Relaxed structures from a DFT study of the CsCl-type NiAl(110) / about 5 Å of melt-quenched TaN / CsCl-type NiAl(110) junction

They can include metastable forms and reference structures, such as a clean host or a free molecule. Learned potentials proposed many of the starting structures, and made any amorphous part.

The stack (80 Al, 19 N, 80 Ni and 19 Ta atoms), relaxed in r2SCAN under constraints:
198
Lattice="9.9204 0 0 3.3068 9.353 0 0 0 37" pbc="T T F"
Ni 1.653 1.169 6.5
Al 4.133 1.169 6.5
Ni 6.614 1.169 6.5
Al 9.094 1.169 6.5
Al 2.48 3.507 6.5
Ni 4.96 3.507 6.5
Al 7.44 3.507 6.5
Ni 9.92 3.507 6.5
Ni 3.307 5.846 6.5
Al 5.787 5.846 6.5
Ni 8.267 5.846 6.5
Al 10.747 5.846 6.5
Al 4.133 8.184 6.5
Ni 6.614 8.184 6.5
Al 9.094 8.184 6.5
Ni 11.574 8.184 6.5
Ni 0 0 8.525
Al 2.48 0 8.525
Ni 4.96 0 8.525
Al 7.44 0 8.525
Al 0.827 2.338 8.525
Ni 3.307 2.338 8.525
Al 5.787 2.338 8.525
Ni 8.267 2.338 8.525
Ni 1.653 4.676 8.525
Al 4.133 4.676 8.525
Ni 6.614 4.676 8.525
Al 9.094 4.676 8.525
Al 2.48 7.015 8.525
Ni 4.96 7.015 8.525
Al 7.44 7.015 8.525
Ni 9.92 7.015 8.525
Ni 1.654 1.162 10.502
Al 4.141 1.167 10.545
Al 9.093 1.151 10.539
Al 2.458 3.506 10.541
Al 7.413 3.518 10.548
Ni 9.875 3.513 10.522
Al 10.726 5.841 10.547
Ni 6.631 8.168 10.512
Al 9.105 8.177 10.547
Ni 6.616 1.166 10.55
Ni 4.934 3.509 10.562
Ni 3.265 5.84 10.554
Al 5.757 5.862 10.554
Ni 8.243 5.853 10.604
Al 4.144 8.156 10.555
Ni 11.597 8.17 10.557
Al 2.49 0.001 12.464
Ni 8.251 2.338 12.53
Al 10.726 2.338 12.474
Al 5.781 2.319 12.574
Ni 3.31 2.358 12.578
Al 4.063 4.724 12.558
Ni 6.539 4.719 12.555
Al 9.041 4.724 12.631
Ni 11.507 4.671 12.569
Al 2.5 6.972 12.629
Al 7.43 7.013 12.636
Ni 9.96 7.02 12.577
Ni 3.336 9.285 12.577
Ni 8.261 9.299 12.573
Al 10.752 9.344 12.568
Ni 4.967 7.014 12.684
Ni 1.658 1.181 14.382
Ni 9.967 3.473 14.443
Ni 4.922 3.648 14.427
Al 9.123 1.106 14.519
Al 7.364 3.527 14.496
Ni 6.437 8.346 14.472
Al 4.209 1.182 14.584
Ni 6.757 1.2 14.606
Al 9.047 8.124 14.595
Ni 11.533 8.12 14.562
Al 2.504 3.456 14.683
Al 10.784 5.789 14.704
Al 5.879 5.886 14.726
Ni 3.434 5.839 14.842
Al 4.039 8.256 14.827
Ni 8.477 5.469 15.524
N 5.478 0.354 15.927
N 6.857 6.221 16.368
Ta 8.878 2.748 16.651
Ta 1.7 1.082 16.797
N 3.154 2.602 16.842
Ta 10.636 9.346 16.922
Ta 4.138 4.295 16.96
Ta 12.374 7.017 16.988
N 3.742 8.723 16.976
Ta 5.321 7.346 17.348
N 10.257 7.261 17.353
Ta 8.129 7.711 17.351
N 5.784 3.147 17.488
N 6.515 9.188 17.489
N 10.587 2.907 17.632
Ta 4.798 1.361 17.719
Ta 7.219 4.646 17.753
Ta 10.141 5.194 17.826
N 2.51 5.097 18.023
N 8.362 1.316 18.098
N 5.38 5.425 18.621
N 9.157 9.21 18.629
N 8.455 6.176 18.766
Ta 2.19 3.253 19.031
Ta 12.93 9.181 19.038
N 12.127 7.337 19.158
N 4.865 7.832 19.35
Ta 9.265 2.808 19.438
Ta 2.562 0.316 19.545
Ta 10.124 7.548 19.483
N 3.857 1.94 19.603
Ta 5.305 3.42 19.671
N 7.347 3.494 19.718
Ta 3.68 6.115 19.694
Ta 7.022 1.107 19.83
N 10.424 4.444 19.77
Ta 6.709 6.759 19.791
N 0.993 1.514 19.878
Al 3.964 1.734 21.671
Ni 1.47 1.814 21.748
Al 7.341 4.104 21.653
Ni 9.843 4.142 21.744
Al 2.425 4.161 21.82
Ni 11.457 8.708 21.809
Al 8.846 1.697 21.939
Ni 8.118 6.499 21.947
Al 3.989 8.687 21.948
Ni 6.515 8.71 21.885
Al 8.958 8.788 21.877
Al 10.592 6.443 22.047
Ni 6.295 1.834 22.096
Ni 4.836 4.098 22.083
Al 5.556 6.379 22.135
Ni 3.128 6.422 22.154
Ni 3.101 2.871 23.83
Al 10.545 2.919 23.838
Al 2.281 0.583 23.867
Ni 4.736 0.594 23.914
Al 7.244 0.56 23.936
Ni 9.733 0.602 23.901
Ni 8.026 2.929 23.893
Al 8.933 5.222 23.885
Ni 11.412 5.204 23.932
Ni 6.49 5.212 23.999
Ni 4.74 7.623 24.041
Al 7.246 7.594 23.963
Ni 9.691 7.61 23.994
Al 12.171 7.632 24.006
Al 5.562 2.939 24.061
Al 3.959 5.227 24.059
Al 8.881 1.744 25.944
Ni 1.436 1.754 25.926
Ni 9.74 4.062 25.928
Al 3.904 1.745 25.957
Ni 6.392 1.715 26.008
Al 2.284 4.059 25.96
Al 7.26 4.058 25.991
Ni 3.099 6.421 26.011
Al 5.595 6.416 25.992
Ni 8.066 6.389 25.965
Al 10.542 6.399 25.97
Al 3.902 8.785 25.991
Ni 6.384 8.774 25.954
Al 8.855 8.758 25.981
Ni 11.321 8.756 25.997
Ni 4.765 4.077 26.061
Al 2.268 0.573 27.999
Ni 4.748 0.573 27.999
Al 7.228 0.573 27.999
Ni 9.709 0.573 27.999
Ni 3.095 2.911 27.999
Al 5.575 2.911 27.999
Ni 8.055 2.911 27.999
Al 10.535 2.911 27.999
Al 3.922 5.249 27.999
Ni 6.402 5.249 27.999
Al 8.882 5.249 27.999
Ni 11.362 5.249 27.999
Ni 4.748 7.587 27.999
Al 7.228 7.587 27.999
Ni 9.709 7.587 27.999
Al 12.189 7.587 27.999
Ni 1.442 1.742 30.024
Al 3.922 1.742 30.024
Ni 6.402 1.742 30.024
Al 8.882 1.742 30.024
Al 2.268 4.08 30.024
Ni 4.748 4.08 30.024
Al 7.228 4.08 30.024
Ni 9.709 4.08 30.024
Ni 3.095 6.418 30.024
Al 5.575 6.418 30.024
Ni 8.055 6.418 30.024
Al 10.535 6.418 30.024
Al 3.922 8.757 30.024
Ni 6.402 8.757 30.024
Al 8.882 8.757 30.024
Ni 11.362 8.757 30.024

The stack (80 Al, 19 N, 80 Ni and 19 Ta atoms), relaxed in r2SCAN under constraints:
198
Lattice="9.9204 0 0 3.3068 9.353 0 0 0 37" pbc="T T F"
Ni 1.653 1.169 6.5
Al 4.133 1.169 6.5
Ni 6.614 1.169 6.5
Al 9.094 1.169 6.5
Al 2.48 3.507 6.5
Ni 4.96 3.507 6.5
Al 7.44 3.507 6.5
Ni 9.92 3.507 6.5
Ni 3.307 5.846 6.5
Al 5.787 5.846 6.5
Ni 8.267 5.846 6.5
Al 10.747 5.846 6.5
Al 4.133 8.184 6.5
Ni 6.614 8.184 6.5
Al 9.094 8.184 6.5
Ni 11.574 8.184 6.5
Ni 0 0 8.525
Al 2.48 0 8.525
Ni 4.96 0 8.525
Al 7.44 0 8.525
Al 0.827 2.338 8.525
Ni 3.307 2.338 8.525
Al 5.787 2.338 8.525
Ni 8.267 2.338 8.525
Ni 1.653 4.676 8.525
Al 4.133 4.676 8.525
Ni 6.614 4.676 8.525
Al 9.094 4.676 8.525
Al 2.48 7.015 8.525
Ni 4.96 7.015 8.525
Al 7.44 7.015 8.525
Ni 9.92 7.015 8.525
Ni 9.933 3.444 10.536
Al 7.435 3.486 10.537
Ni 8.259 5.833 10.493
Al 10.757 5.804 10.508
Al 5.758 5.869 10.536
Ni 6.577 8.238 10.535
Al 9.072 8.197 10.499
Al 9.103 1.131 10.556
Ni 1.665 1.177 10.554
Al 4.125 1.203 10.567
Ni 6.607 1.161 10.556
Al 2.494 3.5 10.58
Ni 4.965 3.535 10.571
Ni 3.299 5.845 10.592
Ni 11.551 8.149 10.557
Al 4.117 8.193 10.573
Ni 9.851 6.949 12.408
Al 7.401 7.01 12.447
Ni 4.985 0.013 12.531
Ni 8.296 2.274 12.549
Al 9.077 4.625 12.471
Ni 6.563 4.69 12.514
Al 2.473 0.029 12.64
Al 0.846 2.344 12.643
Al 5.777 2.346 12.591
Ni 11.579 4.696 12.578
Ni 4.927 7.037 12.608
Al 12.384 7.072 12.628
Al 10.791 9.301 12.59
Ni 0.028 0.015 12.651
Ni 3.304 2.352 12.695
Al 4.132 4.68 12.656
Ni 8.209 5.793 14.348
Al 10.689 5.964 14.446
Al 9.132 8.126 14.383
Ni 6.712 1.15 14.515
Al 7.401 3.493 14.469
Ni 6.655 8.019 14.483
Al 4.271 1.03 14.628
Ni 9.889 3.688 14.558
Ni 3.275 5.96 14.572
Al 9.107 1.245 14.698
Ni 4.902 3.385 14.739
Al 2.449 3.671 14.681
Al 5.756 5.781 14.706
Al 4.204 8.206 14.739
Ni 1.765 1.308 14.79
Ni 11.642 8.248 15.215
N 4.657 0.719 16.626
N 2.484 4.119 16.588
N 1.642 1.006 16.706
Ta 6.353 8.767 16.843
Ta 8.486 4.71 16.856
Ta 6.481 2.348 16.956
Ta 10.634 2.818 16.998
N 9.475 6.404 17.01
Ta 9.411 8.523 17.034
Ta 3.424 2.259 17.059
N 8.589 2.517 17.078
Ta 11.493 5.912 17.139
N 6.506 4.6 17.2
N 11.431 8.191 17.205
Ta 4.484 4.828 17.317
Ta 3.458 8.574 17.573
N 3.539 6.577 17.71
N 7.564 7.708 18.032
N 6.803 0.812 18.316
N 4.96 2.905 18.387
N 2.057 2.73 18.693
N 5.184 8.71 18.76
N 8.623 4.497 19.043
Ta 8.924 6.597 19.122
N 9.429 0.455 19.165
Ta 8.485 2.246 19.154
Ta 6.533 4.329 19.296
N 10.972 6.348 19.256
Ta 10.997 8.611 19.466
Ta 10.659 4.17 19.59
N 4.802 5.248 19.662
Ta 3.008 6.261 19.728
Ta 1.304 1.19 19.853
Ta 5.621 1.389 19.92
Ta 3.596 3.485 19.905
Ta 6.816 8.488 19.853
N 8.958 8.524 20.14
N 3.592 1.133 20.165
Al 5.337 5.514 21.705
Ni 7.774 5.617 21.692
Ni 9.547 3.003 21.821
Al 7.101 3.136 21.852
Al 8.698 0.742 21.98
Al 10.341 5.489 22.048
Al 3.799 7.809 22.045
Al 8.824 7.895 21.977
Al 2.023 3.092 22.134
Ni 2.895 5.346 22.124
Ni 11.365 7.758 22.1
Al 3.715 0.874 22.153
Ni 4.656 3.164 22.207
Ni 6.236 7.819 22.162
Ni 1.247 0.717 22.283
Ni 6.241 0.939 22.323
Al 8.709 4.311 23.911
Ni 7.887 2.015 24.046
Ni 6.256 4.313 23.987
Ni 4.67 6.579 24.025
Al 7.128 6.593 24.012
Ni 9.591 6.65 24.034
Al 10.315 1.998 24.088
Al 3.758 4.283 24.133
Ni 11.176 4.32 24.102
Al 12.08 6.612 24.104
Ni 7.951 8.94 24.073
Al 10.444 8.958 24.088
Ni 12.905 8.956 24.123
Ni 2.889 1.943 24.153
Al 5.394 1.993 24.196
Al 5.457 8.921 24.171
Ni 1.266 0.782 26.099
Al 3.763 0.756 26.128
Ni 6.25 0.772 26.126
Al 8.721 0.808 26.104
Al 2.071 3.133 26.129
Al 7.051 3.135 26.09
Ni 9.502 3.162 26.065
Al 5.431 5.439 26.088
Ni 7.892 5.439 26.055
Ni 2.951 5.467 26.137
Al 10.372 5.477 26.103
Al 3.804 7.777 26.113
Ni 6.301 7.757 26.117
Al 8.755 7.779 26.099
Ni 11.253 7.817 26.111
Ni 4.541 3.106 26.165
Ni 2.933 1.945 28.131
Al 5.413 1.945 28.131
Ni 7.893 1.945 28.131
Al 10.373 1.945 28.131
Al 3.76 4.283 28.131
Ni 6.24 4.283 28.131
Al 8.72 4.283 28.131
Ni 11.2 4.283 28.131
Ni 4.586 6.621 28.131
Al 7.066 6.621 28.131
Ni 9.546 6.621 28.131
Al 12.027 6.621 28.131
Al 5.413 8.959 28.131
Ni 7.893 8.959 28.131
Al 10.373 8.959 28.131
Ni 12.853 8.959 28.131
Ni 1.279 0.776 30.156
Al 3.76 0.776 30.156
Ni 6.24 0.776 30.156
Al 8.72 0.776 30.156
Al 2.106 3.114 30.156
Ni 4.586 3.114 30.156
Al 7.066 3.114 30.156
Ni 9.546 3.114 30.156
Ni 2.933 5.452 30.156
Al 5.413 5.452 30.156
Ni 7.893 5.452 30.156
Al 10.373 5.452 30.156
Al 3.76 7.79 30.156
Ni 6.24 7.79 30.156
Al 8.72 7.79 30.156
Ni 11.2 7.79 30.156

The stack (80 Al, 19 N, 80 Ni and 19 Ta atoms), relaxed in r2SCAN under constraints:
198
Lattice="9.9204 0 0 3.3068 9.353 0 0 0 37" pbc="T T F"
Ni 1.653 1.169 6.5
Al 4.133 1.169 6.5
Ni 6.614 1.169 6.5
Al 9.094 1.169 6.5
Al 2.48 3.507 6.5
Ni 4.96 3.507 6.5
Al 7.44 3.507 6.5
Ni 9.92 3.507 6.5
Ni 3.307 5.846 6.5
Al 5.787 5.846 6.5
Ni 8.267 5.846 6.5
Al 10.747 5.846 6.5
Al 4.133 8.184 6.5
Ni 6.614 8.184 6.5
Al 9.094 8.184 6.5
Ni 11.574 8.184 6.5
Ni 0 0 8.525
Al 2.48 0 8.525
Ni 4.96 0 8.525
Al 7.44 0 8.525
Al 0.827 2.338 8.525
Ni 3.307 2.338 8.525
Al 5.787 2.338 8.525
Ni 8.267 2.338 8.525
Ni 1.653 4.676 8.525
Al 4.133 4.676 8.525
Ni 6.614 4.676 8.525
Al 9.094 4.676 8.525
Al 2.48 7.015 8.525
Ni 4.96 7.015 8.525
Al 7.44 7.015 8.525
Ni 9.92 7.015 8.525
Al 4.154 1.135 10.548
Ni 1.688 1.189 10.549
Ni 6.634 1.159 10.538
Al 9.104 1.197 10.545
Al 2.458 3.534 10.533
Ni 9.901 3.551 10.537
Ni 8.242 5.822 10.53
Ni 3.288 5.872 10.543
Al 10.731 5.874 10.546
Ni 6.635 8.146 10.543
Al 4.162 8.179 10.546
Al 9.11 8.164 10.543
Ni 11.616 8.207 10.533
Ni 4.934 3.478 10.561
Al 7.415 3.503 10.569
Al 5.772 5.82 10.558
Ni 0.057 0.027 12.518
Ni 3.286 2.344 12.512
Al 10.718 2.413 12.528
Al 4.064 4.687 12.535
Al 5.842 9.298 12.543
Al 5.77 2.268 12.581
Ni 8.197 2.346 12.61
Ni 6.535 4.63 12.646
Al 9.031 4.67 12.6
Ni 11.509 4.754 12.572
Al 7.414 6.947 12.573
Ni 4.964 6.959 12.606
Ni 9.861 6.984 12.604
Al 12.364 7.078 12.602
Ni 8.336 9.248 12.597
Al 10.796 9.3 12.553
Ni 1.72 1.208 14.384
Ni 4.821 3.507 14.428
Ni 6.718 0.978 14.541
Al 4.143 1.175 14.512
Al 9.233 1.238 14.473
Ni 3.236 5.873 14.478
Al 4.19 8.21 14.538
Al 2.412 3.514 14.612
Ni 6.623 8.014 14.63
Al 7.237 3.369 14.742
Ni 9.787 3.589 14.653
Ni 8.142 5.773 14.652
Al 10.709 5.835 14.673
Al 9.037 8.108 14.687
Al 5.626 5.725 14.845
Ni 11.73 8.266 14.959
N 10.178 9.072 16.078
Ta 2.762 0.159 16.681
N 7.166 2.999 16.74
Ta 5.54 1.657 16.903
Ta 1.134 2.523 16.874
Ta 8.688 4.241 16.924
Ta 3.447 4.615 16.903
N 5.224 5.662 16.875
Ta 8.447 0.897 17.125
Ta 6.846 6.843 17.113
N 0.663 0.499 17.178
Ta 10.497 7.409 17.218
Ta 3.638 7.809 17.287
N 8.771 6.277 17.484
N 12.108 6.259 17.466
N 4.478 0.088 17.71
N 4.516 3.077 17.829
N 5.565 8.133 18.197
N 2.109 3.842 18.404
N 6.881 0.968 18.526
Ta 6.036 4.333 18.555
N 8.171 4.058 19.001
N 9.271 1.354 19.23
N 9.834 7.83 19.18
Ta 1.251 0.372 19.336
Ta 10.184 3.354 19.351
N 3.43 7.779 19.437
Ta 5.25 0.073 19.53
Ta 2.477 5.841 19.508
Ta 8.652 6.148 19.549
N 4.37 5.149 19.59
Ta 3.419 2.755 19.652
Ta 11.581 8.882 19.682
Ta 5.456 6.88 19.83
Ta 7.516 2.342 19.949
N 3.207 0.814 19.96
N 5.545 2.571 20.147
N 10.399 5.234 20.283
Ni 6.893 5.228 21.831
Al 2.81 0.486 21.863
Ni 1.849 4.97 21.889
Al 4.333 5.175 21.913
Al 7.655 7.532 21.851
Al 1.074 2.624 21.963
Al 9.35 5.099 22.034
Al 2.72 7.441 22.01
Ni 10.122 7.591 21.982
Ni 0.276 0.34 22.058
Al 7.707 0.509 22.131
Al 5.911 2.871 22.078
Ni 5.261 0.42 22.244
Ni 8.511 2.832 22.169
Ni 5.214 7.518 22.19
Ni 3.494 2.924 22.256
Ni 1.938 1.643 24.034
Al 7.651 4.033 24.033
Ni 10.165 3.958 23.985
Ni 5.157 4.064 24.037
Al 6.078 6.314 24.031
Al 10.999 6.31 23.976
Ni 8.524 6.365 23.979
Ni 6.866 8.652 24.028
Al 9.367 1.614 24.066
Al 4.386 1.661 24.09
Ni 6.854 1.655 24.087
Al 2.678 4.061 24.097
Ni 3.591 6.371 24.086
Al 9.389 8.63 24.097
Ni 11.87 8.619 24.082
Al 4.398 8.691 24.108
Al 9.336 5.16 26.042
Ni 0.272 0.498 26.094
Al 2.747 0.486 26.08
Ni 5.215 0.48 26.077
Al 7.702 0.48 26.09
Al 1.067 2.831 26.069
Ni 3.541 2.829 26.089
Al 6.026 2.835 26.078
Ni 8.501 2.823 26.053
Ni 1.882 5.177 26.08
Al 4.377 5.171 26.09
Ni 6.849 5.158 26.065
Al 2.747 7.497 26.099
Ni 5.249 7.504 26.093
Al 7.712 7.49 26.067
Ni 10.199 7.48 26.078
Ni 1.907 1.655 28.098
Al 4.387 1.655 28.098
Ni 6.867 1.655 28.098
Al 9.347 1.655 28.098
Al 2.734 3.993 28.098
Ni 5.214 3.993 28.098
Al 7.694 3.993 28.098
Ni 10.174 3.993 28.098
Ni 3.56 6.332 28.098
Al 6.041 6.332 28.098
Ni 8.521 6.332 28.098
Al 11.001 6.332 28.098
Al 4.387 8.67 28.098
Ni 6.867 8.67 28.098
Al 9.347 8.67 28.098
Ni 11.827 8.67 28.098
Ni 0.254 0.486 30.123
Al 2.734 0.486 30.123
Ni 5.214 0.486 30.123
Al 7.694 0.486 30.123
Al 1.08 2.824 30.123
Ni 3.56 2.824 30.123
Al 6.041 2.824 30.123
Ni 8.521 2.824 30.123
Ni 1.907 5.163 30.123
Al 4.387 5.163 30.123
Ni 6.867 5.163 30.123
Al 9.347 5.163 30.123
Al 2.734 7.501 30.123
Ni 5.214 7.501 30.123
Al 7.694 7.501 30.123
Ni 10.174 7.501 30.123

One of the parted halves (40 Al and 40 Ni atoms), relaxed in r2SCAN with the first 32 atoms held:
80
Lattice="9.9204 0 0 3.3068 9.353 0 0 0 37" pbc="T T F"
Ni 1.653 1.169 6.5
Al 4.133 1.169 6.5
Ni 6.614 1.169 6.5
Al 9.094 1.169 6.5
Al 2.48 3.507 6.5
Ni 4.96 3.507 6.5
Al 7.44 3.507 6.5
Ni 9.92 3.507 6.5
Ni 3.307 5.846 6.5
Al 5.787 5.846 6.5
Ni 8.267 5.846 6.5
Al 10.747 5.846 6.5
Al 4.133 8.184 6.5
Ni 6.614 8.184 6.5
Al 9.094 8.184 6.5
Ni 11.574 8.184 6.5
Ni 0 0 8.525
Al 2.48 0 8.525
Ni 4.96 0 8.525
Al 7.44 0 8.525
Al 0.827 2.338 8.525
Ni 3.307 2.338 8.525
Al 5.787 2.338 8.525
Ni 8.267 2.338 8.525
Ni 1.653 4.676 8.525
Al 4.133 4.676 8.525
Ni 6.614 4.676 8.525
Al 9.094 4.676 8.525
Al 2.48 7.015 8.525
Ni 4.96 7.015 8.525
Al 7.44 7.015 8.525
Ni 9.92 7.015 8.525
Al 4.137 1.17 10.541
Al 9.097 1.171 10.541
Al 2.482 3.51 10.541
Al 7.442 3.508 10.541
Al 5.788 5.847 10.541
Al 10.749 5.848 10.541
Al 4.136 8.186 10.541
Al 9.096 8.185 10.541
Ni 1.657 1.172 10.551
Ni 6.616 1.17 10.552
Ni 4.963 3.509 10.552
Ni 9.922 3.51 10.551
Ni 3.309 5.848 10.552
Ni 8.268 5.846 10.551
Ni 6.616 8.185 10.551
Ni 11.576 8.186 10.553
Ni 0.006 0.004 12.547
Ni 4.966 0.001 12.547
Ni 3.312 2.342 12.546
Ni 8.272 2.34 12.547
Ni 1.656 4.682 12.547
Ni 6.618 4.679 12.546
Ni 4.964 7.02 12.547
Ni 9.924 7.017 12.548
Al 2.486 0.003 12.578
Al 7.445 0.003 12.578
Al 0.832 2.343 12.577
Al 5.792 2.34 12.578
Al 4.137 4.68 12.578
Al 9.097 4.679 12.577
Al 2.485 7.019 12.578
Al 7.444 7.017 12.577
Ni 1.658 1.173 14.489
Ni 6.62 1.17 14.49
Ni 4.965 3.511 14.488
Ni 9.924 3.512 14.489
Ni 8.271 5.849 14.489
Ni 3.31 5.852 14.49
Ni 6.619 8.186 14.49
Ni 11.579 8.188 14.49
Al 4.139 1.172 14.667
Al 9.099 1.173 14.67
Al 2.485 3.511 14.667
Al 7.444 3.51 14.667
Al 5.791 5.849 14.667
Al 10.751 5.849 14.67
Al 4.139 8.188 14.67
Al 9.098 8.186 14.67

One of the parted halves (40 Al, 19 N, 40 Ni and 19 Ta atoms), relaxed in r2SCAN with the first 32 atoms held:
118
Lattice="9.9204 0 0 3.3068 9.353 0 0 0 37" pbc="T T F"
Ni 2.933 1.945 28.131
Al 5.413 1.945 28.131
Ni 7.893 1.945 28.131
Al 10.373 1.945 28.131
Al 3.76 4.283 28.131
Ni 6.24 4.283 28.131
Al 8.72 4.283 28.131
Ni 11.2 4.283 28.131
Ni 4.586 6.621 28.131
Al 7.066 6.621 28.131
Ni 9.546 6.621 28.131
Al 12.027 6.621 28.131
Al 5.413 8.959 28.131
Ni 7.893 8.959 28.131
Al 10.373 8.959 28.131
Ni 12.853 8.959 28.131
Ni 1.279 0.776 30.156
Al 3.76 0.776 30.156
Ni 6.24 0.776 30.156
Al 8.72 0.776 30.156
Al 2.106 3.114 30.156
Ni 4.586 3.114 30.156
Al 7.066 3.114 30.156
Ni 9.546 3.114 30.156
Ni 2.933 5.452 30.156
Al 5.413 5.452 30.156
Ni 7.893 5.452 30.156
Al 10.373 5.452 30.156
Al 3.76 7.79 30.156
Ni 6.24 7.79 30.156
Al 8.72 7.79 30.156
Ni 11.2 7.79 30.156
N 1.956 1.406 16.209
N 4.97 0.906 16.439
N 2.6 4.308 16.568
N 11.519 8.321 16.655
N 8.623 2.625 16.929
N 9.462 6.475 16.864
Ta 6.483 9.213 16.895
Ta 3.569 2.477 16.969
Ta 10.712 2.832 17.01
N 6.486 4.642 17.033
Ta 8.486 4.753 17.028
Ta 6.451 2.41 17.115
Ta 9.631 8.653 17.096
Ta 11.45 5.923 17.187
Ta 4.492 4.958 17.522
N 3.48 6.684 17.76
N 7.543 7.871 17.929
Ta 3.1 8.611 17.916
N 6.857 0.837 18.419
N 5.048 2.965 18.488
N 5.125 9.054 18.481
N 2.117 2.758 18.596
Ta 8.527 2.321 19.04
N 8.609 4.582 19.023
Ta 8.84 6.739 19.066
Ta 6.535 4.371 19.347
N 10.874 6.41 19.317
Ta 10.719 4.274 19.55
N 9.249 0.466 19.574
N 4.718 5.282 19.671
Ta 1.239 1.308 19.787
Ta 2.907 6.324 19.797
Ta 6.676 8.558 19.768
Ta 5.5 1.408 19.926
Ta 3.555 3.505 19.905
Ta 10.866 8.622 19.866
N 8.757 8.576 20.15
N 3.489 1.195 20.237
Al 5.279 5.505 21.712
Ni 7.726 5.577 21.741
Al 7.108 3.117 21.808
Ni 9.532 3.11 21.851
Al 8.814 0.791 21.973
Al 8.729 7.857 21.974
Al 2.004 3.098 22.125
Al 10.305 5.535 22.051
Al 3.76 7.819 22.063
Ni 6.179 7.798 22.115
Al 3.718 0.842 22.176
Ni 6.378 0.854 22.207
Ni 4.693 3.126 22.169
Ni 2.842 5.36 22.154
Ni 11.292 7.812 22.204
Ni 1.273 0.725 22.294
Al 8.701 4.33 23.924
Ni 7.907 2.027 24.021
Ni 6.254 4.299 23.97
Ni 4.646 6.564 24.028
Al 7.099 6.597 24.008
Ni 2.901 1.933 24.136
Al 5.433 1.954 24.142
Al 10.33 2.003 24.086
Al 3.764 4.26 24.113
Ni 11.168 4.327 24.099
Al 12.066 6.611 24.141
Ni 9.569 6.669 24.066
Ni 7.951 8.933 24.063
Al 10.419 8.99 24.142
Ni 12.884 8.963 24.133
Al 5.448 8.907 24.164
Ni 1.268 0.777 26.098
Al 3.762 0.755 26.119
Ni 6.241 0.791 26.149
Al 8.722 0.822 26.108
Al 2.081 3.129 26.122
Ni 4.554 3.089 26.14
Al 7.057 3.137 26.077
Ni 9.514 3.173 26.058
Al 5.432 5.43 26.083
Ni 7.895 5.45 26.056
Ni 2.964 5.456 26.134
Al 10.375 5.481 26.109
Al 3.798 7.776 26.116
Ni 6.287 7.753 26.118
Al 8.744 7.79 26.109
Ni 11.25 7.828 26.133

One of the parted halves (40 Al, 19 N, 40 Ni and 19 Ta atoms), relaxed in r2SCAN with the first 32 atoms held:
118
Lattice="9.9204 0 0 3.3068 9.353 0 0 0 37" pbc="T T F"
Ni 1.653 1.169 6.5
Al 4.133 1.169 6.5
Ni 6.614 1.169 6.5
Al 9.094 1.169 6.5
Al 2.48 3.507 6.5
Ni 4.96 3.507 6.5
Al 7.44 3.507 6.5
Ni 9.92 3.507 6.5
Ni 3.307 5.846 6.5
Al 5.787 5.846 6.5
Ni 8.267 5.846 6.5
Al 10.747 5.846 6.5
Al 4.133 8.184 6.5
Ni 6.614 8.184 6.5
Al 9.094 8.184 6.5
Ni 11.574 8.184 6.5
Ni 0 0 8.525
Al 2.48 0 8.525
Ni 4.96 0 8.525
Al 7.44 0 8.525
Al 0.827 2.338 8.525
Ni 3.307 2.338 8.525
Al 5.787 2.338 8.525
Ni 8.267 2.338 8.525
Ni 1.653 4.676 8.525
Al 4.133 4.676 8.525
Ni 6.614 4.676 8.525
Al 9.094 4.676 8.525
Al 2.48 7.015 8.525
Ni 4.96 7.015 8.525
Al 7.44 7.015 8.525
Ni 9.92 7.015 8.525
Ni 1.657 1.148 10.536
Ni 6.62 1.189 10.546
Al 9.092 1.174 10.533
Al 2.476 3.493 10.54
Ni 4.954 3.498 10.543
Al 7.435 3.52 10.549
Ni 9.898 3.518 10.54
Ni 3.291 5.84 10.521
Al 10.748 5.836 10.539
Al 5.776 5.864 10.533
Ni 6.626 8.182 10.536
Al 9.101 8.193 10.544
Ni 11.593 8.19 10.542
Al 4.141 1.164 10.57
Ni 8.269 5.849 10.591
Al 4.15 8.167 10.561
Al 10.738 2.338 12.509
Al 4.099 4.708 12.527
Ni 6.565 4.72 12.511
Al 2.52 6.996 12.55
Ni 9.977 7.029 12.519
Al 7.428 0.045 12.572
Ni 9.917 0.018 12.554
Al 5.776 2.339 12.591
Ni 3.31 2.351 12.609
Ni 8.258 2.354 12.564
Ni 1.643 4.638 12.56
Al 7.465 6.997 12.623
Al 5.817 9.323 12.55
Ni 8.279 9.298 12.626
Al 9.088 4.722 12.651
Ni 5.016 6.992 12.664
Ni 1.669 1.183 14.432
Ni 9.994 3.414 14.518
Al 7.372 3.638 14.462
Ni 4.925 3.702 14.458
Ni 11.566 8.172 14.454
Al 4.204 1.153 14.617
Al 10.826 5.774 14.583
Al 9.166 8.021 14.565
Ni 6.603 8.217 14.622
Al 4.089 8.25 14.583
Al 9.112 1.141 14.698
Ni 6.73 1.323 14.668
Al 2.522 3.457 14.736
Ni 3.341 5.868 14.672
Al 5.822 5.91 14.746
Ni 8.646 5.447 15.402
N 5.413 0.844 16.113
N 6.423 7.099 16.252
Ta 12.171 7.127 16.702
Ta 1.388 1.616 16.838
Ta 8.534 2.995 16.786
N 2.866 2.975 16.888
Ta 3.943 4.665 16.936
Ta 7.29 0.169 17.017
Ta 8.089 8.032 17.06
Ta 6.867 5.199 17.333
Ta 4.875 7.876 17.418
N 12.773 9.038 17.384
N 10.19 7.511 17.502
N 5.6 3.492 17.608
N 2.761 0.294 17.692
N 10.241 3.255 17.721
Ta 4.513 1.691 17.767
Ta 9.789 5.496 17.847
N 2.184 5.468 17.955
N 7.984 1.685 18.339
N 5.078 5.876 18.354
N 5.532 0.042 18.557
N 8.039 6.532 18.72
Ta 1.904 3.638 19.019
Ta 9.267 0.062 19.331
Ta 3.283 6.44 19.445
Ta 2.257 0.77 19.581
Ta 8.933 3.098 19.645
Ta 5.124 3.899 19.579
Ta 9.887 7.806 19.557
N 3.571 2.401 19.711
Ta 6.293 6.94 19.658
N 4.537 8.202 19.661
Ta 6.59 1.299 19.759
N 10.116 4.693 19.767
N 10.423 1.782 20.012
N 11.755 7.622 20.108
N 6.875 3.186 20.372
